Computed properties of Na2PdBr6 (R-3)

This crystal was modelled from Na2PdCl6 (R-3; itself a constructed crystal) by replacing Cl by Br.

Method
Structure relaxed by rev-vdW-DF2 in the program Quantum ESPRESSO. Also run on that structure: r2SCAN-L (VASP). Relaxed separately: the hybrid HSE06+D3(BJ) (VASP) and the machine-learned potential PET-MAD-S 1.6+D3(BJ).

Computing times, on virtual CPUs of a shared Intel Xeon server
Method | k-points | One run
rev-vdW-DF2 (Quantum ESPRESSO) | 5×5×5 | 3.5 min on 6 CPUs
r2SCAN-L (VASP) | 5×5×5 | not given
MN12-SX (VASP) | 3×3×3 | not given
HSE06+D3(BJ) (VASP) | 3×3×3 | not given
PET-MAD-S 1.6+D3(BJ) | n/a | under 1 s on 1 CPU
PBEsol+DMFT (w2dynamics) | 6×6×6 | not given
One run is the wall time to compute the 9-atom cell from scratch, at fixed geometry with those k-points, plus any analysis of its bands, orbitals and charges, which differs between methods. Semilocal runs correct the energies, forces and stresses of HSE06+D3(BJ) (VASP) for a coarse k-mesh, and a single run's time leaves them out. DMFT's k-points and times are for primitive cells, which can have fewer atoms, and one run covers its bands and all the iterations of its loop.

The formation energy's elemental references include the Br2 molecule. HSE06+D3(BJ) (VASP): In tests on layered crystals, this functional made a layer's own lattice about 1% too small, and put the layers about 3% too close. r2SCAN-L is an orbital-free form of r2SCAN, which takes the density's Laplacian in place of the kinetic energy density. r2SCAN-L typically makes a semiconductor's gap 0.8 eV too narrow. The HSE06+D3(BJ) k-mesh is coarse, which can put its gap about 0.05 eV off.

Structure
{"space_group": "R-3 (No. 148, hexagonal axes)", "abc_angstrom": [7.086, 7.086, 17.09], "angles": [90, 90, 120], "sites": [["Na", "6c", 0, 0, 0.3037], ["Br", "18f", 0.2612, 0.3107, 0.0854], ["Pd", "3a", 0, 0, 0]]}

Na has 6 Br at 2.95 to 3.03 Å; Pd has 6 Br at 2.52 Å.

Properties
Property | rev-vdW-DF2 | HSE06+D3(BJ) | PET-MAD-S 1.6+D3(BJ) | r2SCAN-L
Band gap (eV) | 0.90 | 1.73 | n/a | 0.97
Formation energy (eV/atom) | −1.070 | −1.121 | −1.169 | n/a
Volume per atom (Å³) | 27.52 | 26.03 | 26.81 | n/a
Bulk modulus (GPa) | 17 | n/a | 19 | n/a
Harmonic-mean electron mass (m_e) | n/a | 1.184 | n/a | 1.691
Harmonic-mean hole mass (m_e) | n/a | 0.72 | n/a | 0.93
Shear modulus (GPa) | 8 | n/a | 9 | n/a

In rev-vdW-DF2 the gap is indirect; the valence edge is mainly Br p; the conduction edge is mainly Br p and Pd d. Dynamical mean-field theory (PBEsol+DMFT in w2dynamics; U = 5.2 eV and J = 0.7 eV on Pd d; a static U of 3 eV on Br p) describes the paramagnet at 600 K. Such results depend on U and J, and a gap is typically 0.6 eV off. The paramagnet is an insulator, whose states are 3% Pd d just below the gap and 27% just above. It has a gap of about 1.0 eV and no large unscreened d moment.

Stability
At 0 K, rev-vdW-DF2 in the program VASP finds no imaginary vibration at the zone centre.